Relaxed structures from a DFT study of Al on Si's site at the 90° Shockley partial in Si (Fd-3m)

They can include metastable forms and reference structures, such as a clean host or a free molecule. Learned potentials proposed many of the starting structures, and made any amorphous part.

Carriers that the clean core traps (Si576, charge -2), relaxed in r2SCAN:
576
Lattice="18.8602 -18.9094 0.0129 21.0645 18.9094 -0.0214 0 0 15.3992" pbc="T T T"
Si 19.64 -16.149 0.018
Si 21.829 -15.346 0.019
Si 15.066 -12.998 0.015
Si 21.736 -12.989 0.014
Si 17.287 -12.203 0.017
Si 23.922 -12.159 0.012
Si 10.548 -9.866 0.017
Si 17.254 -9.839 0.012
Si 23.893 -9.816 0.008
Si 19.478 -9.052 0.011
Si 19.507 -6.693 0.011
Si 26.116 -6.693 0.001
Si 8.264 -5.881 0.01
Si 15.062 -5.9 0.005
Si 21.732 -5.899 0.008
Si 28.331 -5.929 0.023
Si 28.37 -3.582 0.031
Si 15.167 -3.537 0.005
Si 21.835 -3.541 0.009
Si 3.681 -2.756 0.02
Si 17.433 -2.758 0.005
Si 24.067 -2.747 0
Si 17.749 -0.413 0.013
Si 1.082 0.397 0.029
Si 19.98 0.401 -0.006
Si 20.279 2.746 0.006
Si 34.01 2.704 0.014
Si 7.346 2.792 0.001
Si 13.76 2.886 0.017
Si 29.328 3.435 0.047
Si 22.523 3.549 0.006
Si 36.22 3.547 0.004
Si 15.972 3.595 0.007
Si 29.363 5.832 0.023
Si 16.028 5.932 0.01
Si 22.633 5.905 0.004
Si 31.605 6.645 0
Si 18.239 6.705 0.004
Si 24.872 6.684 0.007
Si 24.902 9.05 0.003
Si 11.644 9.06 -0.009
Si 18.255 9.052 0.005
Si 13.852 9.821 0.025
Si 20.463 9.847 -0.001
Si 27.135 9.833 0.014
Si 20.424 12.203 -0.003
Si 27.11 12.208 0.001
Si 16.019 12.938 -0.011
Si 22.633 12.995 -0.005
Si 22.537 15.354 -0.007
Si 18.1 16.132 -0.011
Si 3.349 -0.397 0.08
Si 7.636 0.429 0.071
Si 13.824 12.155 0.058
Si 30.587 -2.855 0.159
Si 13.362 0.603 0.262
Si 31.125 -0.61 0.662
Si 11.148 0.613 1.255
Si 33.331 -0.609 1.661
Si 11.724 -3.43 1.806
Si 10.59 2.865 1.759
Si 16.32 -16.148 1.942
Si 18.522 -15.345 1.944
Si 18.419 -12.989 1.939
Si 25.025 -12.957 1.923
Si 13.89 -12.256 1.938
Si 20.626 -12.197 1.937
Si 13.888 -9.865 1.93
Si 20.59 -9.841 1.933
Si 27.184 -9.817 1.907
Si 16.125 -9.064 1.939
Si 29.404 -9.096 1.926
Si 9.431 -9.04 1.943
Si 22.798 -9.039 1.934
Si 29.394 -6.775 1.934
Si 16.159 -6.69 1.941
Si 22.821 -6.688 1.932
Si 9.438 -6.639 1.93
Si 18.402 -5.908 1.937
Si 25.036 -5.904 1.926
Si 11.685 -5.827 1.87
Si 25.121 -3.551 1.927
Si 4.838 -3.532 1.949
Si 18.509 -3.547 1.94
Si 33.741 -2.899 1.928
Si 14.056 -2.706 1.909
Si 20.754 -2.748 1.93
Si 21.047 -0.399 1.913
Si 27.597 -0.423 1.886
Si 23.31 0.398 1.863
Si 37.705 0.401 1.914
Si 16.988 2.749 1.937
Si 23.631 2.743 1.919
Si 4.079 2.763 1.934
Si 32.725 3.386 1.93
Si 19.212 3.544 1.934
Si 25.917 3.497 1.916
Si 6.232 3.609 1.905
Si 12.727 3.723 1.922
Si 32.716 5.801 1.921
Si 19.313 5.898 1.93
Si 25.996 5.871 1.922
Si 12.744 6.031 1.931
Si 14.961 6.732 1.935
Si 21.535 6.698 1.929
Si 8.345 6.769 1.862
Si 28.27 9.03 1.938
Si 14.958 9.061 1.946
Si 21.565 9.057 1.927
Si 17.158 9.843 1.93
Si 23.789 9.848 1.926
Si 17.117 12.187 1.928
Si 23.76 12.213 1.924
Si 19.31 12.987 1.923
Si 25.984 13.011 1.927
Si 19.209 15.338 1.915
Si 21.395 16.143 1.916
Si 21.079 18.502 1.926
Si 31.588 -6.013 2.021
Si 27.34 -2.781 1.957
Si 7.062 -2.705 1.957
Si 14.545 -0.382 2.007
Si 4.481 0.415 2.001
Si 16.759 0.397 1.962
Si 30.378 2.648 2.033
Si 28.252 6.634 1.961
Si 31.566 -3.688 2.092
Si 6.796 -0.338 2.107
Si 29.795 0.341 2.322
Si 11.248 -0.346 3.463
Si 34.244 0.334 3.678
Si 9.478 3.682 3.694
Si 26.085 -9.066 3.839
Si 12.772 -9.032 3.846
Si 12.791 -6.636 3.824
Si 24.056 -2.753 3.848
Si 10.665 -2.65 3.753
Si 24.284 -0.4 3.824
Si 36.56 -0.418 3.784
Si 1.102 0.405 3.846
Si 26.499 0.378 3.778
Si 33.979 2.701 3.828
Si 13.704 2.776 3.828
Si 22.534 3.544 3.845
Si 36.204 3.529 3.836
Si 22.642 5.905 3.848
Si 9.455 6.008 3.764
Si 24.884 6.688 3.844
Si 24.918 9.062 3.846
Si 20.416 12.193 3.848
Si 27.152 12.254 3.847
Si 22.623 12.986 3.846
Si 22.52 15.343 3.84
Si 18.103 16.144 3.838
Si 19.647 -16.146 3.869
Si 21.833 -15.341 3.87
Si 15.058 -13.014 3.858
Si 21.732 -12.99 3.862
Si 17.282 -12.215 3.861
Si 23.925 -12.191 3.857
Si 10.547 -9.871 3.863
Si 17.254 -9.851 3.859
Si 23.885 -9.848 3.855
Si 19.478 -9.06 3.858
Si 19.508 -6.701 3.857
Si 26.082 -6.737 3.85
Si 28.299 -6.036 3.854
Si 15.047 -5.874 3.863
Si 21.73 -5.901 3.856
Si 8.325 -5.803 3.864
Si 28.317 -3.728 3.863
Si 34.811 -3.614 3.88
Si 15.126 -3.501 3.87
Si 21.832 -3.547 3.852
Si 8.317 -3.388 3.854
Si 3.657 -2.765 3.864
Si 17.413 -2.746 3.866
Si 3.336 -0.404 3.87
Si 17.734 -0.401 3.922
Si 13.446 0.419 3.899
Si 19.997 0.396 3.873
Si 20.29 2.744 3.855
Si 26.987 2.703 3.877
Si 7.302 2.894 3.857
Si 15.922 3.547 3.858
Si 29.358 5.825 3.916
Si 16.007 5.899 3.859
Si 31.605 6.636 3.855
Si 18.222 6.684 3.853
Si 11.65 6.769 3.852
Si 18.245 9.035 3.851
Si 11.639 9.09 3.859
Si 13.859 9.812 3.878
Si 20.453 9.838 3.852
Si 27.155 9.862 3.855
Si 13.838 12.136 3.91
Si 16.017 12.953 3.862
Si 30.454 -2.87 4.026
Si 29.319 3.428 3.98
Si 7.711 0.603 4.124
Si 29.895 -0.617 4.531
Si 9.917 0.605 5.123
Si 27.681 -0.608 5.523
Si 10.457 2.85 5.626
Si 11.715 -3.438 5.738
Si 33.406 -0.433 5.714
Si 37.692 0.394 5.705
Si 8.359 6.749 5.714
Si 21.099 18.51 5.743
Si 16.296 -16.156 5.786
Si 18.505 -15.357 5.792
Si 18.409 -12.998 5.789
Si 25.024 -12.942 5.796
Si 13.933 -12.21 5.784
Si 20.618 -12.206 5.788
Si 20.58 -9.85 5.786
Si 13.907 -9.836 5.771
Si 27.191 -9.826 5.76
Si 16.14 -9.052 5.781
Si 22.788 -9.055 5.78
Si 29.399 -9.065 5.794
Si 9.43 -9.046 5.789
Si 16.171 -6.687 5.778
Si 22.804 -6.708 5.782
Si 29.39 -6.742 5.802
Si 9.437 -6.647 5.785
Si 31.597 -6.003 5.844
Si 18.411 -5.908 5.781
Si 25.016 -5.936 5.776
Si 11.68 -5.834 5.762
Si 18.521 -3.552 5.78
Si 25.072 -3.6 5.778
Si 4.822 -3.549 5.78
Si 27.284 -2.891 5.768
Si 33.696 -2.796 5.784
Si 7.032 -2.707 5.77
Si 14.019 -2.7 5.818
Si 20.764 -2.749 5.779
Si 21.064 -0.404 5.791
Si 4.322 0.409 5.822
Si 16.601 0.403 5.845
Si 23.295 0.41 5.772
Si 16.977 2.743 5.785
Si 4.082 2.774 5.782
Si 23.61 2.755 5.781
Si 19.209 3.538 5.777
Si 25.876 3.534 5.78
Si 32.85 3.504 5.786
Si 6.24 3.632 5.8
Si 12.673 3.577 5.754
Si 12.713 5.923 5.762
Si 19.312 5.896 5.777
Si 25.981 5.897 5.78
Si 32.778 5.879 5.775
Si 14.927 6.689 5.784
Si 21.537 6.69 5.774
Si 28.232 6.67 5.81
Si 14.942 9.03 5.8
Si 21.565 9.05 5.774
Si 28.263 9.052 5.787
Si 17.15 9.812 5.777
Si 23.789 9.837 5.772
Si 17.121 12.155 5.773
Si 23.756 12.201 5.768
Si 19.306 12.986 5.771
Si 25.976 12.996 5.77
Si 19.213 15.343 5.766
Si 21.402 16.146 5.766
Si 31.569 -3.68 5.898
Si 6.532 -0.372 5.883
Si 14.281 -0.341 5.945
Si 30.626 2.678 5.889
Si 31.22 0.369 6.175
Si 9.822 -0.372 7.311
Si 26.763 0.338 7.54
Si 10.416 -2.681 7.596
Si 24.444 -0.407 7.64
Si 34.51 0.369 7.602
Si 9.474 3.674 7.586
Si 9.446 5.998 7.641
Si 19.64 -16.149 7.718
Si 21.829 -15.346 7.719
Si 15.066 -12.998 7.714
Si 21.736 -12.989 7.713
Si 17.287 -12.204 7.716
Si 23.922 -12.158 7.712
Si 10.548 -9.865 7.717
Si 17.254 -9.839 7.712
Si 23.893 -9.816 7.708
Si 12.78 -9.054 7.697
Si 19.478 -9.052 7.711
Si 26.102 -9.034 7.685
Si 12.811 -6.671 7.675
Si 19.507 -6.693 7.711
Si 26.117 -6.693 7.7
Si 8.264 -5.881 7.71
Si 15.062 -5.9 7.705
Si 21.732 -5.899 7.708
Si 28.331 -5.928 7.723
Si 28.37 -3.582 7.731
Si 34.802 -3.636 7.684
Si 8.192 -3.507 7.698
Si 15.167 -3.537 7.705
Si 21.835 -3.541 7.708
Si 3.681 -2.756 7.719
Si 17.433 -2.758 7.705
Si 24.067 -2.746 7.7
Si 17.749 -0.413 7.713
Si 36.72 -0.412 7.663
Si 1.081 0.397 7.729
Si 19.98 0.401 7.694
Si 20.28 2.746 7.706
Si 27.024 2.697 7.666
Si 34.01 2.704 7.714
Si 7.346 2.792 7.701
Si 13.76 2.886 7.716
Si 29.327 3.436 7.747
Si 22.523 3.55 7.706
Si 36.22 3.547 7.704
Si 15.972 3.596 7.707
Si 29.363 5.832 7.722
Si 16.028 5.932 7.709
Si 22.633 5.906 7.704
Si 31.606 6.645 7.7
Si 11.653 6.737 7.682
Si 18.24 6.705 7.703
Si 24.872 6.685 7.707
Si 11.644 9.06 7.691
Si 18.255 9.052 7.705
Si 24.903 9.05 7.703
Si 13.852 9.821 7.725
Si 20.463 9.848 7.699
Si 27.135 9.834 7.714
Si 20.424 12.203 7.696
Si 27.11 12.208 7.701
Si 16.019 12.938 7.689
Si 22.633 12.996 7.695
Si 22.537 15.354 7.692
Si 18.1 16.132 7.689
Si 3.349 -0.397 7.78
Si 7.636 0.429 7.771
Si 13.824 12.155 7.758
Si 30.587 -2.855 7.858
Si 13.362 0.603 7.962
Si 31.125 -0.61 8.362
Si 11.148 0.613 8.954
Si 33.331 -0.607 9.361
Si 11.724 -3.429 9.505
Si 10.59 2.865 9.458
Si 16.32 -16.147 9.641
Si 18.522 -15.345 9.644
Si 18.419 -12.989 9.638
Si 25.025 -12.957 9.622
Si 13.891 -12.256 9.638
Si 20.626 -12.196 9.636
Si 13.888 -9.864 9.629
Si 20.59 -9.841 9.633
Si 27.184 -9.817 9.606
Si 16.125 -9.064 9.639
Si 29.404 -9.095 9.626
Si 9.431 -9.04 9.643
Si 22.798 -9.038 9.634
Si 29.394 -6.774 9.633
Si 16.159 -6.69 9.64
Si 22.821 -6.688 9.632
Si 9.438 -6.639 9.63
Si 18.402 -5.907 9.637
Si 25.037 -5.904 9.626
Si 11.685 -5.827 9.569
Si 25.122 -3.551 9.627
Si 4.838 -3.532 9.648
Si 18.51 -3.547 9.639
Si 33.74 -2.898 9.628
Si 14.056 -2.706 9.608
Si 20.754 -2.748 9.63
Si 21.047 -0.399 9.613
Si 27.598 -0.423 9.586
Si 23.31 0.398 9.563
Si 37.706 0.401 9.614
Si 16.988 2.749 9.637
Si 23.631 2.743 9.619
Si 4.079 2.763 9.633
Si 32.726 3.386 9.63
Si 19.212 3.544 9.633
Si 25.918 3.498 9.615
Si 6.232 3.609 9.605
Si 12.727 3.723 9.621
Si 32.717 5.801 9.621
Si 19.314 5.898 9.629
Si 25.996 5.872 9.621
Si 12.744 6.032 9.63
Si 14.961 6.732 9.634
Si 21.536 6.699 9.628
Si 8.345 6.769 9.562
Si 28.271 9.03 9.638
Si 14.958 9.061 9.646
Si 21.565 9.058 9.627
Si 17.158 9.844 9.629
Si 23.789 9.849 9.626
Si 17.117 12.187 9.627
Si 23.761 12.213 9.623
Si 19.31 12.987 9.622
Si 25.984 13.011 9.626
Si 19.209 15.338 9.614
Si 21.395 16.143 9.615
Si 21.079 18.502 9.625
Si 31.588 -6.013 9.721
Si 27.34 -2.78 9.657
Si 7.063 -2.705 9.656
Si 14.545 -0.382 9.707
Si 4.481 0.415 9.7
Si 16.76 0.397 9.661
Si 30.378 2.647 9.732
Si 28.252 6.634 9.661
Si 31.566 -3.688 9.791
Si 6.796 -0.338 9.807
Si 29.796 0.342 10.022
Si 11.248 -0.346 11.163
Si 34.246 0.335 11.378
Si 9.478 3.682 11.393
Si 26.085 -9.065 11.539
Si 12.772 -9.032 11.546
Si 26.082 -6.737 11.55
Si 12.791 -6.636 11.524
Si 24.056 -2.752 11.548
Si 10.665 -2.65 11.453
Si 24.285 -0.4 11.523
Si 36.56 -0.418 11.484
Si 1.102 0.405 11.546
Si 26.499 0.378 11.478
Si 33.98 2.702 11.528
Si 13.704 2.777 11.527
Si 22.534 3.544 11.545
Si 36.204 3.53 11.536
Si 22.642 5.905 11.548
Si 9.455 6.008 11.464
Si 24.884 6.688 11.544
Si 24.919 9.062 11.546
Si 20.416 12.194 11.548
Si 27.152 12.254 11.546
Si 22.623 12.986 11.546
Si 22.52 15.343 11.54
Si 18.103 16.144 11.538
Si 19.647 -16.145 11.568
Si 21.834 -15.341 11.569
Si 15.059 -13.013 11.558
Si 21.733 -12.99 11.562
Si 17.282 -12.215 11.561
Si 23.925 -12.191 11.557
Si 10.547 -9.871 11.563
Si 17.254 -9.851 11.558
Si 23.885 -9.847 11.555
Si 19.478 -9.06 11.558
Si 19.508 -6.701 11.556
Si 28.299 -6.036 11.554
Si 15.047 -5.874 11.563
Si 21.731 -5.901 11.555
Si 8.325 -5.803 11.564
Si 28.317 -3.728 11.563
Si 34.811 -3.613 11.579
Si 15.126 -3.501 11.569
Si 21.832 -3.547 11.551
Si 8.317 -3.388 11.554
Si 3.657 -2.765 11.564
Si 17.413 -2.746 11.565
Si 3.336 -0.404 11.57
Si 17.734 -0.401 11.622
Si 13.447 0.419 11.599
Si 19.997 0.396 11.572
Si 20.29 2.744 11.555
Si 26.987 2.703 11.576
Si 7.303 2.894 11.556
Si 15.922 3.547 11.558
Si 29.358 5.825 11.615
Si 16.007 5.9 11.559
Si 31.605 6.637 11.554
Si 18.223 6.684 11.552
Si 11.65 6.769 11.551
Si 18.245 9.035 11.55
Si 11.639 9.09 11.559
Si 13.859 9.813 11.578
Si 20.453 9.838 11.551
Si 27.155 9.862 11.555
Si 13.838 12.136 11.61
Si 16.017 12.953 11.562
Si 30.454 -2.869 11.726
Si 29.319 3.427 11.679
Si 7.711 0.603 11.823
Si 29.895 -0.617 12.23
Si 9.918 0.605 12.822
Si 27.682 -0.607 13.223
Si 10.457 2.85 13.326
Si 11.715 -3.438 13.438
Si 33.406 -0.433 13.413
Si 37.692 0.394 13.404
Si 8.359 6.749 13.414
Si 21.099 18.51 13.443
Si 16.297 -16.156 13.486
Si 18.506 -15.357 13.491
Si 18.409 -12.998 13.489
Si 25.024 -12.942 13.495
Si 13.933 -12.21 13.483
Si 20.618 -12.206 13.488
Si 20.58 -9.85 13.485
Si 13.907 -9.836 13.47
Si 27.191 -9.826 13.459
Si 16.14 -9.053 13.481
Si 22.788 -9.055 13.479
Si 29.399 -9.065 13.494
Si 9.43 -9.046 13.489
Si 16.171 -6.687 13.478
Si 22.804 -6.708 13.481
Si 29.39 -6.742 13.502
Si 9.437 -6.647 13.485
Si 31.597 -6.003 13.544
Si 18.411 -5.908 13.48
Si 25.016 -5.936 13.475
Si 11.68 -5.834 13.462
Si 18.521 -3.552 13.479
Si 25.072 -3.6 13.478
Si 4.822 -3.549 13.479
Si 27.284 -2.89 13.468
Si 33.696 -2.796 13.483
Si 7.032 -2.707 13.47
Si 14.019 -2.7 13.518
Si 20.764 -2.749 13.478
Si 21.065 -0.404 13.491
Si 4.322 0.409 13.521
Si 16.601 0.403 13.545
Si 23.295 0.41 13.472
Si 16.977 2.743 13.484
Si 4.082 2.774 13.482
Si 23.61 2.755 13.48
Si 19.209 3.538 13.476
Si 25.877 3.534 13.479
Si 32.85 3.504 13.486
Si 6.24 3.631 13.5
Si 12.673 3.577 13.454
Si 12.713 5.923 13.462
Si 19.312 5.896 13.476
Si 25.981 5.897 13.48
Si 32.778 5.879 13.475
Si 14.927 6.689 13.484
Si 21.537 6.69 13.474
Si 28.232 6.669 13.509
Si 14.942 9.03 13.499
Si 21.565 9.05 13.473
Si 28.263 9.052 13.487
Si 17.15 9.812 13.476
Si 23.789 9.837 13.472
Si 17.121 12.154 13.472
Si 23.756 12.201 13.468
Si 19.306 12.986 13.471
Si 25.976 12.996 13.47
Si 19.213 15.343 13.465
Si 21.402 16.146 13.466
Si 31.569 -3.679 13.598
Si 6.532 -0.372 13.583
Si 14.281 -0.341 13.645
Si 30.627 2.677 13.589
Si 31.22 0.368 13.874
Si 9.822 -0.372 15.01
Si 26.763 0.337 15.239
Si 10.416 -2.681 15.295
Si 24.443 -0.407 15.339
Si 34.51 0.369 15.301
Si 9.474 3.674 15.286
Si 9.447 5.998 15.34
Si 12.779 -9.054 15.397
Si 26.102 -9.034 15.385
Si 12.811 -6.672 15.375
Si 34.802 -3.636 15.384
Si 8.192 -3.507 15.398
Si 36.72 -0.413 15.362
Si 27.024 2.697 15.366
Si 11.653 6.737 15.382
